Relaxed structures from a DFT study of a Ge vacancy near the interface of pseudomorphic Si0.5Ge0.5 on Si(001)

They can include metastable forms and reference structures, such as a clean host or a free molecule. Learned potentials proposed many of the starting structures, and made any amorphous part.

A periodic cell (Ge59Si180), relaxed in HSE06:
239
Lattice="12.174 0 0 0 12.174 0 0 0 33.1968" pbc="T T T"
Ge 7.908 0.599 0.692
Si 11.591 1.818 0.677
Si 3.042 3.023 0.734
Si 6.67 4.267 0.671
Ge 10.343 5.471 0.668
Ge 1.831 6.67 0.717
Si 5.462 7.97 0.687
Ge 9.115 9.164 0.702
Ge 0.628 10.311 0.701
Si 4.266 11.575 0.727
Ge 0.027 0.021 2.114
Si 3.651 1.209 2.114
Ge 7.247 2.455 2.111
Ge 10.995 3.628 2.102
Si 2.409 4.817 2.114
Ge 6.07 6.113 2.05
Ge 9.786 7.319 2.13
Si 1.227 8.497 2.127
Si 4.892 9.767 2.095
Si 8.478 10.964 2.126
Si 1.865 0.617 3.519
Si 5.441 1.792 3.52
Ge 9.125 3.044 3.526
Si 0.623 4.26 3.525
Ge 4.225 5.48 3.498
Ge 7.896 6.731 3.523
Si 11.636 7.881 3.521
Ge 3.057 9.153 3.511
Si 6.68 10.367 3.507
Ge 10.318 11.556 3.509
Ge 1.222 2.43 4.949
Ge 4.857 3.624 4.941
Si 0.022 6.068 4.892
Si 3.647 7.31 4.904
Si 7.283 8.568 4.889
Ge 10.991 9.701 4.912
Si 2.468 11.008 4.909
Si 6.078 12.171 4.899
Ge 9.723 1.21 4.993
Ge 8.495 4.879 4.967
Si 7.846 0.613 6.325
Ge 1.843 6.663 6.314
Ge 5.478 7.911 6.289
Ge 9.113 9.087 6.323
Ge 0.644 10.425 6.337
Si 4.269 11.596 6.282
Si 11.572 1.817 6.379
Si 3.037 3.059 6.369
Si 6.68 4.227 6.351
Ge 10.39 5.486 6.355
Ge 3.658 1.215 7.745
Si 7.258 2.416 7.698
Si 10.99 3.631 7.726
Si 2.47 4.855 7.75
Ge 1.202 8.528 7.741
Ge 4.855 9.777 7.711
Ge 8.533 10.98 7.727
Si -0.001 0.041 7.789
Ge 6.096 6.065 7.754
Si 9.716 7.288 7.772
Si 5.497 1.861 9.136
Ge 9.113 3.027 9.063
Si 4.26 5.455 9.144
Si 7.925 6.703 9.149
Si 10.366 11.541 9.136
Si 1.816 0.622 9.157
Ge 0.633 4.244 9.154
Ge 11.525 7.922 9.191
Ge 3.036 9.143 9.187
Ge 6.694 10.367 9.18
Ge 9.689 1.177 10.517
Si 4.875 3.652 10.503
Ge 8.527 4.869 10.534
Si 2.398 10.996 10.53
Ge 6.092 0.073 10.6
Si 1.266 2.418 10.564
Si 0.042 6.089 10.557
Ge 3.665 7.254 10.599
Ge 7.314 8.5 10.61
Si 10.912 9.77 10.575
Ge 11.557 1.79 11.906
Si 3.095 3.069 11.896
Si 7.925 0.622 12.033
Ge 6.679 4.219 11.976
Ge 10.398 5.492 11.953
Si 1.815 6.631 11.978
Si 5.479 7.883 12.009
Si 9.139 9.188 11.999
Ge 0.597 10.379 11.951
Ge 4.183 11.615 11.966
Si 3.619 1.31 13.335
Si 2.425 4.805 13.339
Si 0.002 0.032 13.372
Si 7.336 2.423 13.418
Ge 10.985 3.619 13.389
Ge 6.034 6.059 13.447
Ge 9.702 7.318 13.39
Ge 1.221 8.486 13.351
Ge 4.878 9.754 13.362
Si 8.587 11 13.391
Ge 1.668 1.126 14.724
Si 0.788 3.811 14.72
Ge 5.435 1.871 14.792
Si 9.147 3.031 14.797
Si 4.143 5.471 14.809
Si 7.9 6.639 14.809
Ge 11.6 7.789 14.826
Ge 3.007 9.236 14.815
Ge 6.743 10.404 14.785
Si 10.427 11.541 14.774
Si 6.151 0.065 16.204
Ge 10.01 1.274 16.208
Si 4.578 3.618 16.221
Si 8.446 4.806 16.177
Ge 0.077 5.766 16.161
Si 3.595 7.322 16.191
Ge 7.316 8.495 16.194
Si 11.003 9.715 16.183
Ge 2.38 11.254 16.167
Si 6.543 4.219 17.522
Si 8.028 0.652 17.552
Si 12.013 1.972 17.627
Si 2.627 2.92 17.615
Si 10.305 5.387 17.55
Si 1.818 6.651 17.577
Si 5.431 7.9 17.554
Si 9.18 9.134 17.559
Si 0.61 10.401 17.565
Si 4.306 11.639 17.567
Si 7.295 2.444 18.898
Si 6.06 6.07 18.903
Si 9.766 7.277 18.885
Si 1.212 8.526 18.887
Si 4.851 9.753 18.892
Si 8.544 10.966 18.907
Si 0.037 0.032 18.957
Si 3.618 1.237 18.952
Si 10.989 3.635 18.957
Si 2.401 4.844 18.963
Si 7.916 6.685 20.239
Si 6.694 10.35 20.248
Si 1.847 0.572 20.345
Si 5.475 1.842 20.277
Si 9.125 3.032 20.274
Si 0.588 4.301 20.347
Si 4.26 5.451 20.287
Si 11.568 7.917 20.266
Si 3.037 9.124 20.264
Si 10.349 11.595 20.281
Si 8.53 4.876 21.623
Si 3.648 7.297 21.626
Si 7.306 8.517 21.606
Si 10.957 9.748 21.623
Si 6.077 12.168 21.621
Si 9.722 1.222 21.652
Si 1.215 2.435 21.654
Si 4.88 3.649 21.658
Si 12.169 6.125 21.679
Si 2.441 10.92 21.675
Si 7.896 0.603 22.999
Si 11.557 1.83 23.006
Si 3.045 3.042 23.008
Si 6.711 4.265 23.001
Si 10.336 5.492 23.008
Si 1.835 6.709 23.014
Si 5.483 7.908 22.978
Si 9.126 9.133 22.979
Si 0.598 10.337 23.01
Si 4.271 11.552 23.006
Si 12.166 -0.001 24.36
Si 3.654 1.212 24.358
Si 7.305 2.434 24.359
Si 10.952 3.66 24.361
Si 2.437 4.872 24.362
Si 6.09 6.091 24.354
Si 9.728 7.315 24.361
Si 1.215 8.524 24.376
Si 4.881 9.727 24.357
Si 8.516 10.951 24.352
Si 1.824 0.61 25.714
Si 5.478 1.826 25.716
Si 9.13 3.041 25.72
Si 0.607 4.267 25.718
Si 4.265 5.479 25.716
Si 7.909 6.7 25.723
Si 11.558 7.913 25.725
Si 3.049 9.134 25.718
Si 6.698 10.339 25.72
Si 10.34 11.563 25.717
Si 9.738 1.215 27.081
Si 1.218 2.439 27.074
Si 4.872 3.651 27.076
Si 8.519 4.867 27.078
Si 12.169 6.089 27.084
Si 3.65 7.304 27.074
Si 7.303 8.52 27.086
Si 10.951 9.741 27.082
Si 2.438 10.961 27.073
Si 6.087 12.171 27.072
Si 7.908 0.607 28.436
Si 11.569 1.826 28.435
Si 3.044 3.048 28.434
Si 6.695 4.256 28.44
Si 10.344 5.475 28.441
Si 1.825 6.701 28.438
Si 5.473 7.907 28.435
Si 9.126 9.132 28.445
Si 0.612 10.354 28.431
Si 4.261 11.568 28.433
Si 0.013 0.004 29.796
Si 3.651 1.22 29.793
Si 7.298 2.427 29.803
Si 10.959 3.649 29.799
Si 2.439 4.875 29.796
Si 6.078 6.081 29.796
Si 9.729 7.301 29.799
Si 1.218 8.532 29.794
Si 4.867 9.736 29.784
Si 8.518 10.962 29.801
Si 11.561 7.918 31.142
Si 6.682 10.35 31.149
Si 10.357 11.574 31.145
Si 1.838 0.607 31.167
Si 5.464 1.829 31.164
Si 9.131 3.035 31.154
Si 0.62 4.253 31.153
Si 4.258 5.479 31.168
Si 7.897 6.695 31.156
Si 3.048 9.135 31.154
Si 9.769 1.221 32.516
Si 1.237 2.435 32.53
Si 4.843 3.647 32.536
Si 8.483 4.853 32.501
Si 0.006 6.091 32.481
Si 3.667 7.32 32.518
Si 7.276 8.524 32.508
Si 10.956 9.747 32.493
Si 2.474 10.959 32.526
Si 6.054 12.165 32.512

A periodic cell (Ge59Si180, charge -1, net moment 1 μB), relaxed in HSE06:
239
Lattice="12.174 0 0 0 12.174 0 0 0 33.1968" pbc="T T T"
Ge 7.908 0.599 0.693
Si 11.591 1.819 0.678
Si 3.042 3.022 0.736
Si 6.67 4.267 0.672
Ge 10.343 5.472 0.669
Ge 1.831 6.671 0.718
Si 5.462 7.969 0.688
Ge 9.115 9.165 0.703
Ge 0.628 10.311 0.702
Si 4.267 11.575 0.729
Ge 0.027 0.021 2.116
Si 3.651 1.208 2.116
Ge 7.247 2.456 2.113
Ge 10.995 3.629 2.104
Si 2.409 4.817 2.116
Ge 6.07 6.112 2.053
Ge 9.786 7.32 2.133
Si 1.227 8.497 2.13
Si 4.892 9.766 2.098
Si 8.478 10.965 2.129
Si 1.864 0.616 3.523
Si 5.441 1.792 3.523
Ge 9.125 3.045 3.529
Si 0.624 4.26 3.528
Ge 4.224 5.479 3.503
Ge 7.896 6.732 3.528
Si 11.636 7.881 3.525
Ge 3.057 9.153 3.514
Si 6.68 10.367 3.512
Ge 10.319 11.555 3.512
Ge 4.856 3.623 4.946
Si 0.022 6.069 4.896
Si 3.647 7.309 4.91
Si 7.283 8.568 4.896
Ge 10.991 9.701 4.918
Si 2.466 11.006 4.914
Si 6.075 12.172 4.904
Ge 9.724 1.21 4.996
Ge 1.222 2.43 4.952
Ge 8.496 4.879 4.972
Si 7.847 0.612 6.327
Ge 1.842 6.665 6.321
Ge 5.477 7.911 6.297
Ge 9.113 9.087 6.331
Ge 0.644 10.421 6.347
Si 4.265 11.598 6.288
Si 11.572 1.818 6.385
Si 3.035 3.058 6.374
Si 6.68 4.226 6.354
Ge 10.392 5.486 6.361
Si 7.26 2.415 7.701
Si 10.99 3.631 7.734
Ge 4.852 9.78 7.717
Ge 8.534 10.983 7.732
Si 0.001 0.041 7.795
Ge 3.652 1.216 7.755
Si 2.467 4.855 7.755
Ge 6.096 6.062 7.76
Si 9.718 7.287 7.78
Ge 1.2 8.524 7.756
Si 5.498 1.861 9.137
Ge 9.113 3.024 9.07
Si 4.257 5.457 9.148
Si 10.368 11.54 9.141
Si 1.81 0.626 9.173
Ge 0.632 4.244 9.165
Si 7.927 6.697 9.155
Ge 11.524 7.911 9.211
Ge 3.034 9.152 9.2
Ge 6.692 10.37 9.184
Ge 9.695 1.175 10.524
Si 4.873 3.651 10.502
Ge 8.533 4.865 10.545
Si 2.392 11.003 10.55
Ge 6.087 0.074 10.606
Si 1.259 2.423 10.584
Si 0.039 6.076 10.584
Ge 3.663 7.258 10.603
Ge 7.314 8.498 10.606
Si 10.913 9.769 10.582
Ge 11.543 1.81 11.934
Si 3.099 3.073 11.902
Si 7.926 0.618 12.03
Ge 6.675 4.22 11.974
Ge 10.405 5.447 11.99
Si 1.822 6.633 11.992
Si 5.48 7.89 12.008
Si 9.138 9.175 11.996
Ge 0.586 10.387 11.971
Ge 4.18 11.63 11.983
Si 2.452 4.811 13.345
Si 12.159 0.042 13.397
Si 3.616 1.325 13.359
Si 7.337 2.423 13.409
Si 10.962 3.593 13.391
Ge 6.046 6.07 13.442
Ge 9.712 7.309 13.391
Ge 1.219 8.49 13.364
Ge 4.87 9.756 13.366
Si 8.577 10.986 13.384
Ge 0.77 3.772 14.744
Ge 1.664 1.113 14.756
Ge 5.45 1.886 14.795
Si 9.154 3.026 14.775
Si 4.175 5.477 14.814
Si 7.912 6.644 14.809
Ge 11.599 7.788 14.839
Ge 3.003 9.245 14.828
Ge 6.734 10.404 14.786
Si 10.393 11.538 14.778
Si 6.101 0.052 16.204
Ge 9.894 1.24 16.22
Si 4.704 3.663 16.241
Si 8.505 4.819 16.168
Ge 0.086 5.79 16.199
Si 3.608 7.327 16.19
Ge 7.315 8.496 16.194
Si 10.987 9.715 16.184
Ge 2.354 11.251 16.192
Si 7.954 0.631 17.547
Si 11.877 1.924 17.523
Si 2.784 2.965 17.517
Si 6.631 4.246 17.516
Si 10.326 5.387 17.57
Si 1.846 6.652 17.59
Si 5.437 7.904 17.559
Si 9.172 9.132 17.565
Si 0.58 10.403 17.578
Si 4.277 11.642 17.578
Si 12.157 0.057 18.933
Si 3.638 1.282 18.93
Si 7.296 2.445 18.904
Si 10.973 3.586 18.932
Si 2.452 4.82 18.933
Si 6.078 6.075 18.905
Si 9.765 7.276 18.892
Si 1.212 8.528 18.887
Si 4.846 9.757 18.894
Si 8.528 10.966 18.909
Si 1.832 0.6 20.287
Si 5.479 1.839 20.28
Si 9.124 3.036 20.276
Si 0.602 4.273 20.288
Si 4.266 5.463 20.284
Si 7.919 6.691 20.251
Si 11.571 7.912 20.267
Si 3.034 9.132 20.265
Si 6.689 10.35 20.254
Si 10.342 11.582 20.283
Si 6.086 0 21.626
Si 9.72 1.218 21.649
Si 1.216 2.436 21.635
Si 8.522 4.872 21.628
Si 0.004 6.095 21.643
Si 3.655 7.304 21.625
Si 7.304 8.52 21.614
Si 10.95 9.741 21.625
Si 2.432 10.951 21.641
Si 4.882 3.654 21.653
Si 7.902 0.602 23.004
Si 11.56 1.829 22.994
Si 3.042 3.044 22.995
Si 6.705 4.267 23.004
Si 10.345 5.486 22.992
Si 1.832 6.702 22.996
Si 5.481 7.914 22.984
Si 9.127 9.129 22.986
Si 0.601 10.345 22.993
Si 4.263 11.561 22.991
Si 12.168 0.001 24.352
Si 3.652 1.216 24.35
Si 7.305 2.435 24.359
Si 10.954 3.657 24.353
Si 2.436 4.872 24.354
Si 6.087 6.093 24.356
Si 9.733 7.306 24.355
Si 1.215 8.524 24.356
Si 4.875 9.738 24.351
Si 8.52 10.95 24.356
Si 1.824 0.611 25.708
Si 5.476 1.826 25.713
Si 9.132 3.042 25.717
Si 0.607 4.268 25.712
Si 4.261 5.48 25.714
Si 7.912 6.697 25.719
Si 11.562 7.915 25.715
Si 3.045 9.133 25.709
Si 6.695 10.343 25.717
Si 10.345 11.564 25.716
Si 6.086 -0.001 27.071
Si 9.74 1.216 27.078
Si 1.218 2.44 27.07
Si 4.87 3.652 27.074
Si 8.52 4.866 27.077
Si 12.171 6.09 27.077
Si 3.648 7.306 27.07
Si 7.303 8.52 27.079
Si 10.954 9.741 27.078
Si 2.436 10.961 27.067
Si 7.909 0.609 28.434
Si 11.57 1.828 28.434
Si 3.044 3.048 28.432
Si 6.695 4.255 28.438
Si 10.346 5.477 28.437
Si 1.825 6.702 28.436
Si 5.473 7.907 28.43
Si 9.126 9.133 28.44
Si 0.613 10.354 28.429
Si 4.259 11.567 28.43
Si 0.014 0.005 29.794
Si 3.65 1.219 29.791
Si 7.298 2.428 29.803
Si 10.96 3.651 29.797
Si 2.439 4.875 29.794
Si 6.078 6.081 29.794
Si 9.729 7.302 29.796
Si 1.218 8.533 29.793
Si 4.867 9.735 29.782
Si 8.519 10.962 29.799
Si 11.56 7.92 31.141
Si 6.683 10.35 31.148
Si 10.357 11.575 31.144
Si 1.838 0.607 31.167
Si 5.464 1.828 31.163
Si 9.131 3.037 31.153
Si 0.62 4.254 31.153
Si 4.258 5.479 31.168
Si 7.897 6.695 31.155
Si 3.049 9.134 31.153
Si 9.769 1.222 32.516
Si 1.238 2.435 32.53
Si 4.843 3.647 32.536
Si 8.483 4.854 32.501
Si 0.005 6.092 32.482
Si 3.668 7.32 32.519
Si 7.276 8.524 32.508
Si 10.956 9.748 32.494
Si 2.475 10.958 32.526
Si 6.055 12.165 32.512

A periodic cell (Ge59Si180, charge -1, net moment 1 μB), relaxed in HSE06:
239
Lattice="12.174 0 0 0 12.174 0 0 0 33.1968" pbc="T T T"
Ge 7.908 0.598 0.693
Si 11.591 1.818 0.678
Si 3.042 3.022 0.736
Si 6.67 4.266 0.672
Ge 10.343 5.472 0.669
Ge 1.831 6.67 0.718
Si 5.463 7.969 0.688
Ge 9.115 9.164 0.703
Ge 0.629 10.31 0.702
Si 4.267 11.574 0.729
Ge 0.027 0.021 2.116
Si 3.652 1.208 2.116
Ge 7.247 2.455 2.114
Ge 10.996 3.628 2.104
Si 2.409 4.816 2.116
Ge 6.07 6.112 2.053
Ge 9.786 7.319 2.133
Si 1.228 8.497 2.13
Si 4.893 9.765 2.098
Si 8.479 10.964 2.129
Si 1.866 0.615 3.522
Si 5.441 1.79 3.524
Ge 9.126 3.044 3.529
Si 0.624 4.259 3.528
Ge 4.225 5.478 3.503
Ge 7.896 6.731 3.528
Si 11.637 7.88 3.525
Ge 3.058 9.151 3.515
Si 6.681 10.366 3.512
Ge 10.319 11.554 3.513
Ge 4.857 3.621 4.947
Si 0.023 6.067 4.896
Si 3.648 7.308 4.91
Si 7.284 8.566 4.896
Ge 10.992 9.699 4.918
Si 2.468 11.005 4.914
Si 6.077 12.169 4.905
Ge 9.725 1.21 4.997
Ge 1.223 2.429 4.953
Ge 8.496 4.878 4.973
Si 7.848 0.612 6.329
Ge 1.844 6.663 6.322
Ge 5.479 7.909 6.298
Ge 9.115 9.085 6.332
Ge 0.646 10.421 6.346
Si 4.268 11.592 6.289
Si 11.573 1.816 6.385
Si 3.037 3.056 6.375
Si 6.68 4.224 6.356
Ge 10.393 5.485 6.361
Si 7.26 2.414 7.704
Si 10.992 3.63 7.734
Ge 4.852 9.774 7.723
Ge 8.535 10.98 7.732
Si 0.003 0.039 7.796
Ge 3.657 1.212 7.753
Si 2.469 4.853 7.756
Ge 6.097 6.061 7.762
Si 9.72 7.285 7.782
Ge 1.203 8.524 7.755
Si 5.497 1.86 9.142
Ge 9.114 3.024 9.07
Si 4.258 5.454 9.15
Si 10.37 11.538 9.142
Si 1.817 0.619 9.169
Ge 0.634 4.24 9.167
Si 7.929 6.695 9.157
Ge 11.528 7.913 9.209
Ge 3.034 9.142 9.207
Ge 6.694 10.369 9.185
Ge 9.696 1.175 10.523
Si 4.871 3.652 10.508
Ge 8.536 4.864 10.548
Ge 6.089 0.073 10.608
Si 1.268 2.415 10.578
Si 0.046 6.079 10.581
Ge 3.66 7.246 10.614
Ge 7.315 8.497 10.607
Si 10.916 9.769 10.584
Si 2.395 10.998 10.551
Ge 11.559 1.786 11.92
Si 3.098 3.07 11.909
Si 7.928 0.619 12.032
Ge 6.676 4.22 11.975
Ge 10.407 5.468 11.982
Si 1.82 6.614 12.01
Si 5.481 7.889 12.008
Si 9.139 9.178 11.998
Ge 0.591 10.379 11.974
Ge 4.182 11.627 11.985
Si 12.167 0.034 13.398
Si 3.613 1.32 13.359
Si 7.336 2.423 13.411
Ge 11.01 3.599 13.432
Si 2.432 4.785 13.379
Ge 6.046 6.07 13.442
Ge 9.713 7.315 13.395
Ge 1.221 8.481 13.367
Ge 4.87 9.754 13.367
Si 8.578 10.987 13.385
Ge 1.652 1.152 14.753
Ge 5.447 1.886 14.794
Si 9.136 3.016 14.798
Si 0.818 3.753 14.786
Si 4.175 5.48 14.814
Si 7.912 6.641 14.81
Ge 11.607 7.77 14.844
Ge 3.001 9.252 14.83
Ge 6.734 10.403 14.786
Si 10.396 11.532 14.777
Si 6.098 0.052 16.203
Ge 9.882 1.227 16.225
Si 4.712 3.67 16.239
Si 8.503 4.82 16.176
Ge 0.108 5.746 16.183
Si 3.607 7.331 16.19
Ge 7.316 8.495 16.194
Si 10.99 9.706 16.182
Ge 2.346 11.268 16.183
Si 11.862 1.931 17.515
Si 2.783 2.99 17.506
Si 6.631 4.25 17.523
Si 7.946 0.625 17.553
Si 10.337 5.384 17.561
Si 1.842 6.654 17.584
Si 5.436 7.907 17.558
Si 9.172 9.131 17.564
Si 0.579 10.408 17.572
Si 4.27 11.647 17.573
Si 12.155 0.062 18.924
Si 3.627 1.291 18.917
Si 7.293 2.445 18.906
Si 10.968 3.587 18.933
Si 2.452 4.83 18.936
Si 6.076 6.08 18.908
Si 9.77 7.274 18.885
Si 1.21 8.531 18.881
Si 4.843 9.761 18.891
Si 8.525 10.962 18.911
Si 7.922 6.692 20.247
Si 1.829 0.605 20.281
Si 5.469 1.843 20.274
Si 9.121 3.037 20.278
Si 0.601 4.275 20.286
Si 4.266 5.468 20.288
Si 11.571 7.915 20.263
Si 3.031 9.133 20.261
Si 6.685 10.35 20.254
Si 10.341 11.586 20.279
Si 6.08 0.003 21.621
Si 9.718 1.219 21.648
Si 1.214 2.438 21.634
Si 8.521 4.874 21.627
Si 0.003 6.098 21.641
Si 3.653 7.308 21.625
Si 7.304 8.52 21.612
Si 10.95 9.744 21.621
Si 2.43 10.954 21.635
Si 4.88 3.656 21.653
Si 7.898 0.604 23
Si 11.559 1.831 22.992
Si 3.04 3.045 22.995
Si 6.704 4.269 23.004
Si 10.344 5.488 22.991
Si 1.83 6.704 22.995
Si 5.481 7.916 22.983
Si 9.126 9.132 22.983
Si 0.6 10.348 22.989
Si 4.26 11.562 22.988
Si 3.651 1.217 24.349
Si 4.874 9.74 24.348
Si 12.167 0.003 24.35
Si 7.304 2.436 24.358
Si 10.953 3.659 24.352
Si 2.435 4.873 24.353
Si 6.086 6.094 24.356
Si 9.732 7.309 24.353
Si 1.214 8.527 24.354
Si 8.517 10.953 24.353
Si 1.823 0.612 25.707
Si 5.475 1.827 25.712
Si 9.132 3.043 25.715
Si 0.606 4.269 25.711
Si 4.259 5.481 25.713
Si 7.911 6.698 25.717
Si 11.56 7.917 25.714
Si 3.044 9.134 25.707
Si 6.694 10.345 25.715
Si 10.343 11.565 25.713
Si 6.085 0.001 27.07
Si 9.739 1.218 27.077
Si 1.217 2.441 27.069
Si 4.869 3.652 27.073
Si 8.519 4.868 27.076
Si 12.17 6.092 27.076
Si 3.647 7.307 27.069
Si 7.302 8.521 27.078
Si 10.953 9.742 27.077
Si 2.435 10.962 27.066
Si 7.908 0.609 28.433
Si 11.57 1.828 28.433
Si 3.043 3.048 28.432
Si 6.694 4.256 28.437
Si 10.345 5.478 28.436
Si 1.824 6.703 28.435
Si 5.472 7.907 28.429
Si 9.125 9.134 28.439
Si 0.612 10.354 28.428
Si 4.258 11.568 28.429
Si 0.013 0.005 29.794
Si 3.65 1.22 29.791
Si 7.298 2.428 29.802
Si 10.96 3.651 29.796
Si 2.438 4.876 29.793
Si 6.078 6.082 29.793
Si 9.729 7.303 29.795
Si 1.217 8.534 29.792
Si 4.867 9.736 29.781
Si 8.518 10.963 29.798
Si 11.56 7.92 31.141
Si 6.683 10.35 31.147
Si 10.357 11.575 31.144
Si 1.838 0.607 31.167
Si 5.464 1.828 31.163
Si 9.131 3.037 31.153
Si 0.62 4.254 31.152
Si 4.258 5.479 31.167
Si 7.897 6.695 31.154
Si 3.049 9.135 31.152
Si 9.769 1.222 32.516
Si 1.238 2.435 32.53
Si 4.843 3.647 32.536
Si 8.483 4.854 32.501
Si 0.005 6.092 32.481
Si 3.668 7.32 32.518
Si 7.276 8.524 32.508
Si 10.956 9.748 32.493
Si 2.475 10.958 32.526
Si 6.055 12.165 32.512
